Relaxed surfaces of Li2SnI6 (P-31c)

Miller indices refer to the conventional cell with roughly a = 7.2 Å, c = 13.6 Å. A slab's termination, or an adsorbate's site, needn't be the most stable one. Unless it was free, the lattice is the bulk crystal's, which may come from another functional.

A (11-24) slab (60 I, 20 Li and 10 Sn atoms), relaxed in r2SCAN+rVV10 with the first 18 atoms held:
90
Lattice="12.5498 0 0 0 19.7588 0 0 0 25.04" pbc="T T F"
I 12.524 2.34 12.066
I 8.445 2.406 12.127
I 0.026 12.219 12.066
I 4.105 12.285 12.127
I 4.131 2.439 12.158
I 8.419 12.318 12.158
Li 2.092 0.374 12.52
Sn 10.458 0.374 12.52
Li 0 5.314 12.52
Sn 2.092 10.254 12.52
Li 10.458 10.254 12.52
Li 0 15.193 12.52
I 4.105 8.222 12.913
I 8.419 8.189 12.882
I 4.131 18.069 12.882
I 8.445 18.102 12.913
I 0.026 8.289 12.974
I 12.524 18.168 12.974
I 0.153 6.936 7.063
I 4.066 6.979 7.087
I 12.397 16.816 7.063
I 8.483 16.858 7.087
I 8.873 2.822 7.348
I 8.489 7.115 7.335
I 3.677 12.702 7.348
I 4.061 16.995 7.335
Li 10.524 4.98 7.546
Li 2.026 14.859 7.546
I 0.186 3.099 7.559
I 12.364 12.979 7.559
Sn 2.239 4.973 7.838
Sn 10.311 14.853 7.838
I 4.231 3.059 7.891
I 8.319 12.939 7.891
I 6.28 9.75 9.533
I 6.27 19.63 9.533
Li 8.318 3.782 9.693
I 2.08 9.706 9.708
I 10.435 9.714 9.656
Li 4.232 13.662 9.693
I 2.115 19.593 9.656
I 10.469 19.585 9.708
Li 12.487 7.761 9.786
Li 0.063 17.64 9.786
Li 4.292 7.764 9.873
Li 8.257 17.643 9.873
Sn 8.276 7.849 10.058
Sn 4.274 17.728 10.058
I 10.525 5.637 10.455
I 6.396 5.685 10.47
I 2.024 15.516 10.455
I 6.154 15.565 10.47
I 2.164 5.63 10.559
I 10.386 15.509 10.559
I 10.386 4.998 14.481
I 2.164 14.878 14.481
I 6.154 4.943 14.57
I 2.024 4.991 14.585
I 6.396 14.822 14.57
I 10.525 14.871 14.585
Sn 4.274 2.779 14.982
Sn 8.276 12.659 14.982
Li 8.257 2.865 15.166
Li 4.292 12.744 15.166
I 10.469 0.922 15.332
Li 0.063 2.867 15.254
Li 4.232 6.846 15.347
I 2.08 10.802 15.332
Li 12.487 12.747 15.254
Li 8.318 16.725 15.347
I 2.115 0.914 15.384
I 10.435 10.794 15.384
I 6.27 0.878 15.507
I 6.28 10.757 15.507
I 8.319 7.569 17.149
I 4.231 17.448 17.149
Sn 10.311 5.655 17.202
Sn 2.239 15.534 17.202
Li 2.026 5.648 17.494
I 12.364 7.529 17.481
Li 10.524 15.528 17.494
I 0.186 17.408 17.481
I 4.061 3.513 17.705
I 3.677 7.806 17.692
I 8.489 13.392 17.705
I 8.873 17.685 17.692
I 8.483 3.649 17.953
I 12.397 3.692 17.977
I 4.066 13.529 17.953
I 0.153 13.571 17.977

A (10-10) slab (24 I, 8 Li and 4 Sn atoms), relaxed in r2SCAN+rVV10:
36
Lattice="7.2456 0 0 0 13.4318 0 0 0 26.8298" pbc="T T F"
I 2.542 8.547 7.07
I 4.76 12.003 7.242
I 1.273 4.617 9.045
Li 1.135 7.341 9.012
Sn 3.559 10.32 9.078
I 1.137 11.702 9.24
I 5.917 1.624 9.283
I 5.82 8.465 9.299
Li 3.607 3.163 9.683
I 4.92 5.062 11.158
I 2.345 8.386 11.205
I 2.224 1.483 11.343
Sn 7.14 3.194 11.303
Li 7.154 10.074 11.291
I 4.725 11.725 11.345
I 1.068 4.928 13.273
Li 3.525 6.627 13.29
I 5.983 1.652 13.419
I 5.983 8.368 13.411
Li 3.525 13.343 13.539
I 1.068 11.644 13.556
Li 7.154 3.358 15.538
I 4.725 5.009 15.485
I 2.224 8.199 15.487
Sn 7.14 9.91 15.527
I 2.345 1.67 15.625
I 4.92 11.778 15.672
Li 3.607 9.879 17.146
I 5.82 1.749 17.531
I 5.917 8.34 17.547
I 1.137 4.986 17.59
Li 1.135 0.625 17.818
Sn 3.559 3.604 17.752
I 1.273 11.333 17.785
I 4.76 5.287 19.588
I 2.542 1.831 19.76

A (2-1-12) slab (48 I, 16 Li and 8 Sn atoms), relaxed in r2SCAN+rVV10 with the first 40 atoms held:
72
Lattice="12.5498 0 0 0 15.2615 0 0 0 30.6122" pbc="T T F"
Li 2.092 7.146 12.118
Sn 10.458 7.146 12.118
Li 4.183 14.777 12.118
Sn 8.367 14.777 12.118
I 2.17 4.537 13.438
I 10.406 4.559 13.398
I 4.105 12.168 13.438
I 8.419 12.19 13.398
I 6.249 4.495 13.517
I 0.026 12.125 13.517
Li 0 2.471 13.712
Li 6.275 10.101 13.712
I 6.301 0.447 13.907
I 12.524 8.078 13.907
I 2.144 0.383 14.026
I 10.38 0.404 13.986
I 4.131 8.013 14.026
I 8.445 8.035 13.986
Sn 4.183 5.426 15.306
Li 8.367 5.426 15.306
Sn 2.092 13.057 15.306
Li 10.458 13.057 15.306
I 4.131 2.839 16.586
I 8.445 2.817 16.626
I 10.38 10.448 16.626
I 2.144 10.47 16.586
I 12.524 2.775 16.705
I 6.301 10.405 16.705
Li 6.275 0.751 16.9
Li 0 8.382 16.9
I 6.249 6.358 17.095
I 0.026 13.988 17.095
I 2.17 6.315 17.175
I 10.406 6.293 17.214
I 4.105 13.946 17.175
I 8.419 13.924 17.214
Li 2.092 3.706 18.495
Sn 10.458 3.706 18.495
Li 4.183 11.337 18.495
Sn 8.367 11.337 18.495
I 0.047 0.743 7.335
Li 10.481 1.171 9.261
Sn 1.211 0.13 9.853
I 1.995 12.438 9.936
I 3.717 1.428 10.029
I 4.04 6.569 10.141
I 2.991 9.633 10.106
I 8.416 6.308 10.296
I 10.412 13.849 10.286
I 12.54 6.361 10.36
I 6.351 13.635 10.434
I 8.228 2.006 10.72
I 12.411 2.413 10.94
I 10.48 9.75 10.874
Li 0.553 10.367 11.383
Li 6.147 6.671 11.829
Li 0.128 11.812 18.783
Li 5.722 8.116 19.229
I 6.414 0.809 19.672
I 8.344 8.733 19.738
I 10.596 1.215 19.892
I 12.474 4.848 20.179
I 8.413 4.634 20.326
I 6.285 12.122 20.252
I 10.409 12.175 20.316
I 3.284 8.85 20.506
I 2.235 11.914 20.471
I 2.558 1.794 20.583
I 4.28 6.045 20.676
Sn 5.064 3.092 20.76
Li 8.343 2.05 21.351
I 6.228 2.478 23.277

A (2-1-12) slab (72 I, 24 Li and 12 Sn atoms), relaxed in r2SCAN+rVV10 with the first 40 atoms held:
108
Lattice="12.5498 0 0 0 15.2615 0 0 0 36.9891" pbc="T T F"
Sn 4.183 5.426 15.306
Li 8.367 5.426 15.306
Sn 2.092 13.057 15.306
Li 10.458 13.057 15.306
I 4.131 2.839 16.586
I 8.445 2.817 16.626
I 10.38 10.448 16.626
I 2.144 10.47 16.586
I 12.524 2.775 16.705
I 6.301 10.405 16.705
Li 6.275 0.751 16.9
Li 0 8.382 16.9
I 6.249 6.358 17.095
I 0.026 13.988 17.095
I 2.17 6.315 17.175
I 10.406 6.293 17.214
I 4.105 13.946 17.175
I 8.419 13.924 17.214
Li 2.092 3.706 18.495
Sn 10.458 3.706 18.495
Li 4.183 11.337 18.495
Sn 8.367 11.337 18.495
I 2.17 1.097 19.815
I 10.406 1.119 19.775
I 4.105 8.728 19.815
I 8.419 8.75 19.775
I 6.249 1.055 19.894
I 0.026 8.685 19.894
Li 6.275 6.662 20.089
Li 0 14.292 20.089
I 12.524 4.638 20.284
I 6.301 12.268 20.284
I 4.131 4.573 20.403
I 8.445 4.595 20.363
I 2.144 12.204 20.403
I 10.38 12.226 20.363
Sn 4.183 1.986 21.683
Li 8.367 1.986 21.683
Sn 2.092 9.617 21.683
Li 10.458 9.617 21.683
I 0.16 0.596 7.455
Li 10.593 1.15 9.256
I 1.957 12.117 9.895
I 3.755 1.306 10.038
I 3.043 9.391 10.025
Sn 1.23 15.233 10.04
I 8.399 6.325 10.137
I 4.179 6.488 10.118
I 12.546 6.244 10.198
I 10.439 13.791 10.247
I 6.398 13.434 10.36
I 8.211 1.917 10.604
I 10.623 9.778 10.681
I 12.446 2.368 11.005
Li 0.659 10.202 11.653
Sn 10.473 7.196 11.849
Li 2.129 6.773 11.981
Li 6.267 6.816 11.964
Li 4.417 14.686 12
Sn 8.347 14.698 11.989
I 10.305 4.696 13.35
I 2.229 4.4 13.445
I 4.061 12.068 13.379
I 8.574 12.149 13.408
I 6.23 4.475 13.518
I 0.006 12.213 13.539
I 8.359 8.121 13.748
I 6.304 0.379 13.84
Li 12.265 2.519 13.773
I 0.039 8.097 13.758
I 2.165 0.299 13.895
I 10.291 0.398 13.96
I 4.18 8.003 13.961
Li 6.401 10.61 13.976
Li 12.424 4.433 23.013
I 2.095 7.04 23.028
I 8.534 14.645 23.029
I 4.11 14.744 23.095
I 12.521 14.664 23.149
I 6.236 6.946 23.231
I 10.465 6.922 23.241
Li 6.56 12.524 23.216
I 6.269 2.83 23.45
I 0.045 10.568 23.471
I 4.046 10.643 23.544
I 10.251 2.894 23.581
I 2.214 2.975 23.61
I 8.519 10.347 23.639
Sn 10.478 0.345 25.001
Li 1.858 0.357 24.989
Li 0.008 8.227 25.025
Li 4.146 8.27 25.008
Sn 8.352 7.847 25.14
Li 5.615 4.841 25.336
I 6.379 12.675 25.984
I 8.202 5.265 26.308
I 10.613 13.126 26.386
I 12.426 1.609 26.63
I 8.386 1.252 26.742
I 6.278 8.799 26.791
I 2.095 8.555 26.872
I 10.426 8.718 26.853
Sn 5.045 15.071 26.949
I 3.232 5.652 26.964
I 2.52 13.737 26.951
I 4.318 2.926 27.094
Li 8.232 13.893 27.733
I 6.115 14.447 29.534

A (10-11) slab (24 I, 8 Li and 4 Sn atoms), relaxed in r2SCAN+rVV10 with the first 11 atoms held:
36
Lattice="7.2456 0 0 3.6228 14.8253 0 0 0 25.974" pbc="T T F"
I 8.514 9.732 11.372
I 2.4 5.877 11.736
I 1.132 1.91 12.249
Li 7.246 7.356 12.513
I 6.023 12.781 12.825
Li 3.623 3.429 12.987
I 4.845 8.902 13.149
Li 3.623 14.326 13.461
I 6.113 4.948 13.725
I 4.845 0.98 14.238
I 9.601 11.951 14.602
I 5.932 0.51 7.208
I 2.554 7.679 8.037
Li 3.68 1.78 8.206
I 1.3 3.303 8.197
I 5.895 14.36 8.836
Li 8.464 5.754 9.322
I 4.847 10.658 9.335
Sn 7.206 1.102 9.727
I 5.926 6.687 9.967
I 4.977 2.844 10.337
Li 7.089 12.192 10.431
Sn 3.682 8.416 10.574
I 9.685 13.624 10.91
I 8.462 7.936 15.083
I 2.301 3.944 15.547
Sn 7.211 13.467 15.523
Li 3.739 9.73 15.696
I 1.226 0.076 16.006
Sn 7.289 5.613 16.331
I 6.135 11.008 16.541
I 5.014 7.275 17.103
I 5.998 3.371 17.508
Li 3.68 4.95 17.703
I 8.412 14.124 17.928
I 8.643 6.185 18.779

A (11-22) slab (48 I, 16 Li and 8 Sn atoms), relaxed in r2SCAN+rVV10 with the first 34 atoms held:
72
Lattice="12.5498 0 0 0 15.2615 0 0 0 27.034" pbc="T T F"
I 4.105 2.626 11.639
I 8.419 2.604 11.599
I 10.406 10.235 11.599
I 2.17 10.257 11.639
I 0.026 2.669 11.719
I 6.249 10.299 11.719
Sn 2.092 4.675 11.923
Li 10.458 4.675 11.923
Sn 4.183 12.306 11.923
Li 8.367 12.306 11.923
I 0.026 6.682 12.127
I 6.249 14.313 12.127
I 4.105 6.725 12.206
I 8.419 6.746 12.246
I 2.17 14.356 12.206
I 10.406 14.377 12.246
Li 6.275 1.72 13.517
Li 0 9.351 13.517
I 2.144 4.324 14.788
I 10.38 4.346 14.828
I 4.131 11.955 14.788
I 8.445 11.977 14.828
I 6.301 4.389 14.907
I 12.524 12.019 14.907
Li 4.183 6.395 15.111
Sn 8.367 6.395 15.111
Li 2.092 14.026 15.111
Sn 10.458 14.026 15.111
I 12.524 0.771 15.315
I 6.301 8.402 15.315
I 4.131 0.836 15.435
I 8.445 0.814 15.395
I 10.38 8.445 15.395
I 2.144 8.466 15.435
I 8.932 9.29 7.564
I 10.031 1.731 7.678
I 1.583 0.792 7.965
I 4.703 8.255 7.97
I 0.313 9.054 8.186
I 6.042 1.006 8.339
I 6.302 5.131 8.381
I 12.438 12.97 8.392
Li 3.596 2.269 8.898
Sn 7.958 2.987 8.881
Li 2.863 10.011 8.906
Sn 10.572 10.99 8.906
I 2.148 4.982 9.073
I 4.132 12.567 9.097
I 8.507 12.916 9.129
I 10.09 5.406 9.166
Li 12.461 6.619 9.259
Li 0.354 0.071 10.229
Li 5.966 7.817 10.252
Li 12.241 3.254 16.782
Li 6.628 11 16.805
Li 6.186 4.451 17.775
I 3.815 5.664 17.867
I 2.232 13.416 17.905
I 10.407 13.765 17.937
I 8.423 6.089 17.961
Sn 4.297 0.08 18.128
Li 9.138 1.059 18.128
Li 9.871 8.802 18.136
Sn 1.683 8.084 18.153
I 6.163 13.362 18.642
I 0.027 5.94 18.653
I 12.317 10.064 18.695
I 6.588 2.017 18.848
I 10.978 2.816 19.064
I 7.858 10.279 19.069
I 3.756 9.339 19.356
I 2.657 1.781 19.47

A (0001) slab (24 I, 8 Li and 4 Sn atoms), relaxed in r2SCAN+rVV10 with the first 12 atoms held:
36
Lattice="7.2456 0 0 0 12.5498 0 0 0 27.7118" pbc="T T F"
Li 0 0 12.167
Li 3.623 6.275 12.167
I 2.49 0.026 13.856
I 5.978 2.144 13.856
I 2.4 4.105 13.856
I 6.113 6.301 13.856
I 2.355 8.419 13.856
I 6.023 10.38 13.856
Sn 3.623 2.092 15.525
Li 0 4.183 15.525
Sn 0 8.367 15.525
Li 3.623 10.458 15.525
I 2.308 8.571 7.036
I 5.992 10.327 7.095
I 2.678 0.149 7.187
Sn 3.666 10.447 8.674
Sn 0.093 4.155 8.803
Li 0.098 8.637 8.91
Li 3.489 1.764 9.281
I 4.681 4.199 9.951
I 4.835 8.348 10.344
I 1.092 6.301 10.42
I 1.397 10.492 10.499
I 4.915 12.397 10.511
I 1.114 2.164 10.606
I 1.313 2.201 17.154
I 4.655 12.527 17.248
I 4.922 3.958 17.283
I 0.928 6.298 17.321
I 4.91 8.532 17.254
I 1.258 10.336 17.273
Li 3.591 6.234 18.056
Li 7.215 0.148 18.398
I 6.896 1.855 20.534
I 1.711 4.004 20.626
I 3.731 6.091 20.718

A (11-22) slab (48 I, 16 Li and 8 Sn atoms), relaxed in r2SCAN+rVV10 with the first 32 atoms held:
72
Lattice="12.5498 0 0 0 15.2615 0 0 0 25.7631" pbc="T T F"
I 4.105 2.626 10.368
I 0.026 2.669 10.448
I 2.17 10.257 10.368
I 6.249 10.299 10.448
Sn 2.092 4.675 10.652
Li 10.458 4.675 10.652
Sn 4.183 12.306 10.652
Li 8.367 12.306 10.652
I 0.026 6.682 10.856
I 4.105 6.725 10.935
I 6.249 14.313 10.856
I 2.17 14.356 10.935
I 8.419 6.746 10.975
I 10.406 14.377 10.975
Li 6.275 1.72 12.246
Li 0 9.351 12.246
I 2.144 4.324 13.517
I 4.131 11.955 13.517
I 10.38 4.346 13.557
I 6.301 4.389 13.636
I 8.445 11.977 13.557
I 12.524 12.019 13.636
Li 4.183 6.395 13.84
Sn 8.367 6.395 13.84
Li 2.092 14.026 13.84
Sn 10.458 14.026 13.84
I 12.524 0.771 14.044
I 6.301 8.402 14.044
I 8.445 0.814 14.124
I 10.38 8.445 14.124
I 4.131 0.836 14.164
I 2.144 8.466 14.164
I 10.106 1.798 6.456
I 8.719 9.429 6.456
I 1.851 0.811 6.625
I 4.424 8.442 6.625
I 6.156 1.25 7.069
I 0.119 8.881 7.069
I 6.231 5.256 7.153
I 0.044 12.887 7.153
Li 3.684 2.578 7.504
Li 2.591 10.209 7.504
Sn 8.109 3.251 7.647
Sn 10.715 10.882 7.647
I 2.088 4.992 7.855
I 4.187 12.623 7.855
I 10.083 5.393 7.953
I 8.742 13.024 7.953
Li 0.495 0.239 8.786
Li 5.78 7.87 8.786
I 8.357 2.592 10.374
I 10.468 10.223 10.374
Li 12.333 3.383 15.388
Li 6.492 11.013 15.388
Li 6.287 4.528 16.415
Li 12.538 12.159 16.415
I 3.906 5.738 16.705
I 8.466 6.134 16.733
I 2.369 13.369 16.705
I 10.358 13.765 16.733
Li 9.148 1.228 16.753
Li 9.676 8.858 16.753
Sn 4.453 0.259 16.858
Sn 1.822 7.889 16.858
I 0.083 5.799 17.356
I 6.192 13.43 17.356
I 6.636 2.149 17.646
I 12.188 9.779 17.646
I 11.106 2.772 17.74
I 7.719 10.402 17.74
I 2.636 1.811 18.135
I 3.639 9.442 18.135
